Relaxed crystal structures

Fe3Sc5O12 (P-6m2), relaxed in r2SCAN:
{"group": "P-6m2", "cell": {"a": 3.334, "c": 23.813}, "sites": [["Sc", "1c", "1/3", "2/3", 0], ["Sc", "2g", 0, 0, 0.1302], ["Sc", "2g", 0, 0, 0.3767], ["Fe", "2i", "2/3", "1/3", 0.2533], ["Fe", "1d", "1/3", "2/3", 0.5], ["O", "1a", 0, 0, 0], ["O", "2h", "1/3", "2/3", 0.0886], ["O", "2i", "2/3", "1/3", 0.1705], ["O", "2g", 0, 0, 0.2533], ["O", "2i", "2/3", "1/3", 0.3362], ["O", "2h", "1/3", "2/3", 0.4171], ["O", "1b", 0, 0, 0.5]]}

Fe3Sc5O12 (P31m), relaxed in r2SCAN:
{"group": "P31m", "cell": {"a": 5.803, "c": 23.222}, "sites": [["Sc", "3c", 0.3334, 0, 0], ["Fe", "3c", 0.6664, 0, 0.2537], ["Fe", "3c", 0.3339, 0, 0.5005], ["Fe", "3c", 0.6662, 0, 0.7473], ["Sc", "1a", 0, 0, 0.1413], ["Sc", "2b", "1/3", "2/3", 0.1226], ["Sc", "1a", 0, 0, 0.389], ["Sc", "2b", "1/3", "2/3", 0.3688], ["Sc", "1a", 0, 0, 0.6357], ["Sc", "2b", "1/3", "2/3", 0.6157], ["Sc", "1a", 0, 0, 0.882], ["Sc", "2b", "1/3", "2/3", 0.8626], ["O", "1a", 0, 0, 0.9829], ["O", "2b", "1/3", "2/3", 0.0134], ["O", "1a", 0, 0, 0.2404], ["O", "2b", "1/3", "2/3", 0.2643], ["O", "1a", 0, 0, 0.4873], ["O", "2b", "1/3", "2/3", 0.5111], ["O", "1a", 0, 0, 0.734], ["O", "2b", "1/3", "2/3", 0.7581], ["O", "3c", 0.3057, 0, 0.0897], ["O", "3c", 0.3651, 0, 0.9123], ["O", "3c", 0.6943, 0, 0.3374], ["O", "3c", 0.6375, 0, 0.1712], ["O", "3c", 0.3057, 0, 0.5842], ["O", "3c", 0.3619, 0, 0.418], ["O", "3c", 0.6958, 0, 0.831], ["O", "3c", 0.6379, 0, 0.6649]]}

Fe3In5O12 (P-6m2), relaxed in r2SCAN:
{"group": "P-6m2", "cell": {"a": 3.391, "c": 24.471}, "sites": [["In", "1c", "1/3", "2/3", 0], ["In", "2g", 0, 0, 0.1319], ["In", "2g", 0, 0, 0.3773], ["Fe", "2i", "2/3", "1/3", 0.2546], ["Fe", "1d", "1/3", "2/3", 0.5], ["O", "1a", 0, 0, 0], ["O", "2h", "1/3", "2/3", 0.0895], ["O", "2i", "2/3", "1/3", 0.1735], ["O", "2g", 0, 0, 0.2546], ["O", "2i", "2/3", "1/3", 0.3357], ["O", "2h", "1/3", "2/3", 0.4189], ["O", "1b", 0, 0, 0.5]]}

Fe3Ga5O12 (P-6m2), relaxed in r2SCAN:
{"group": "P-6m2", "cell": {"a": 3.157, "c": 23.998}, "sites": [["Ga", "1c", "1/3", "2/3", 0], ["Ga", "2g", 0, 0, 0.1236], ["Ga", "2g", 0, 0, 0.3746], ["Fe", "2i", "2/3", "1/3", 0.2491], ["Fe", "1d", "1/3", "2/3", 0.5], ["O", "1a", 0, 0, 0], ["O", "2h", "1/3", "2/3", 0.0838], ["O", "2i", "2/3", "1/3", 0.1634], ["O", "2g", 0, 0, 0.2491], ["O", "2i", "2/3", "1/3", 0.3348], ["O", "2h", "1/3", "2/3", 0.4143], ["O", "1b", 0, 0, 0.5]]}

Mn3In5O12 (P-6m2), relaxed in r2SCAN:
{"group": "P-6m2", "cell": {"a": 3.428, "c": 23.654}, "sites": [["In", "1c", "1/3", "2/3", 0], ["In", "2g", 0, 0, 0.1354], ["In", "2g", 0, 0, 0.3784], ["Mn", "2i", "2/3", "1/3", 0.2569], ["Mn", "1d", "1/3", "2/3", 0.5], ["O", "1a", 0, 0, 0], ["O", "2h", "1/3", "2/3", 0.0923], ["O", "2i", "2/3", "1/3", 0.1766], ["O", "2g", 0, 0, 0.257], ["O", "2i", "2/3", "1/3", 0.3373], ["O", "2h", "1/3", "2/3", 0.4197], ["O", "1b", 0, 0, 0.5]]}

Fe3Ga5O12 (P-3m1), relaxed in r2SCAN:
{"group": "P-3m1", "cell": {"a": 3.162, "c": 23.915}, "sites": [["Fe", "1a", 0, 0, 0], ["Fe", "2d", "1/3", "2/3", 0.6258], ["Ga", "2d", "1/3", "2/3", 0.1245], ["Ga", "2c", 0, 0, 0.2484], ["Ga", "1b", 0, 0, 0.5], ["O", "2d", "1/3", "2/3", 0.0408], ["O", "2c", 0, 0, 0.1245], ["O", "2d", "1/3", "2/3", 0.2085], ["O", "2d", "1/3", "2/3", 0.7117], ["O", "2c", 0, 0, 0.3743], ["O", "2d", "1/3", "2/3", 0.5398]]}

Fe3Ga5O12 (P-3m1), relaxed in HSE06:
{"group": "P-3m1", "cell": {"a": 3.165, "c": 23.895}, "sites": [["Fe", "1a", 0, 0, 0], ["Fe", "2d", "1/3", "2/3", 0.6258], ["Ga", "2d", "1/3", "2/3", 0.1246], ["Ga", "2c", 0, 0, 0.2484], ["Ga", "1b", 0, 0, 0.5], ["O", "2d", "1/3", "2/3", 0.0407], ["O", "2c", 0, 0, 0.1245], ["O", "2d", "1/3", "2/3", 0.2087], ["O", "2d", "1/3", "2/3", 0.7117], ["O", "2c", 0, 0, 0.3742], ["O", "2d", "1/3", "2/3", 0.5398]]}

Fe3Ga5O12 (Pm), relaxed in r2SCAN:
{"group": "Pm", "cell": {"a": 12.391, "b": 3.064, "c": 5.841, "beta": 103.65}, "sites": [["Ga", "1a", 0.0905, 0, 0.7946], ["Ga", "1a", 0.9125, 0, 0.2117], ["Ga", "1b", 0.5952, 0.5, 0.7975], ["Ga", "1b", 0.4141, 0.5, 0.2183], ["Fe", "1b", 0.161, 0.5, 0.3148], ["Ga", "1b", 0.8447, 0.5, 0.693], ["Fe", "1a", 0.6626, 0, 0.3162], ["Fe", "1a", 0.345, 0, 0.6985], ["O", "1a", 0.1646, 0, 0.1091], ["O", "1a", 0.841, 0, 0.898], ["O", "1b", 0.6675, 0.5, 0.1127], ["O", "1b", 0.3424, 0.5, 0.9038], ["O", "1a", 0.1762, 0, 0.5742], ["O", "1a", 0.8322, 0, 0.445], ["O", "1b", 0.6797, 0.5, 0.5753], ["O", "1b", 0.3302, 0.5, 0.4409], ["O", "1b", 0.9976, 0.5, 0.2605], ["O", "1b", 0.0058, 0.5, 0.7495], ["O", "1a", 0.4995, 0, 0.2637], ["O", "1a", 0.5098, 0, 0.7529]]}

Fe3Ga5O12 (R3), relaxed in r2SCAN:
{"group": "R3", "cell": {"a": 5.005, "c": 27.135}, "sites": [["Fe", "3a", 0, 0, 0.0725], ["Fe", "3a", 0, 0, 0.4293], ["Fe", "3a", 0, 0, 0.8227], ["Ga", "3a", 0, 0, 0.1803], ["Ga", "3a", 0, 0, 0.3232], ["Ga", "3a", 0, 0, 0.5738], ["Ga", "3a", 0, 0, 0.6773], ["Ga", "3a", 0, 0, 0.9284], ["O", "9b", 0.6965, 0.0004, 0.1268], ["O", "9b", 0.303, -0.0038, 0.3748], ["O", "9b", 0.6954, -0.0002, 0.6258], ["O", "9b", 0.3063, -0.0007, 0.877]]}

Fe3Ga5O12 (P21), relaxed in r2SCAN:
{"group": "P2_1", "cell": {"a": 8.711, "b": 9.383, "c": 5.067, "beta": 89.84}, "sites": [["Fe", "2a", 0.153, 0.5807, 0.1895], ["Ga", "2a", 0.3501, 0.5744, 0.6874], ["Fe", "2a", 0.0361, 0.7897, 0.674], ["Fe", "2a", 0.4659, 0.7901, 0.1712], ["Ga", "2a", 0.1615, 0.3055, 0.8153], ["Ga", "2a", 0.3395, 0.3037, 0.3162], ["Ga", "2a", 0.1518, -0.0028, 0.174], ["Ga", "2a", 0.3471, -0.0027, 0.6744], ["O", "2a", 0.3251, 0.4217, 0.9781], ["O", "2a", 0.1815, 0.4227, 0.4842], ["O", "2a", 0.4877, 0.4306, 0.5166], ["O", "2a", 0.0119, 0.4271, 0.0137], ["O", "2a", 0.9996, 0.1977, 0.6557], ["O", "2a", 0.4998, 0.1959, 0.1602], ["O", "2a", 0.1616, 0.1949, 0.1538], ["O", "2a", 0.3373, 0.1942, 0.6544], ["O", "2a", 0.1725, 0.6658, 0.8444], ["O", "2a", 0.3304, 0.6677, 0.3462], ["O", "2a", 0.1688, 0.936, 0.5143], ["O", "2a", 0.3301, 0.9353, 0.0136]]}
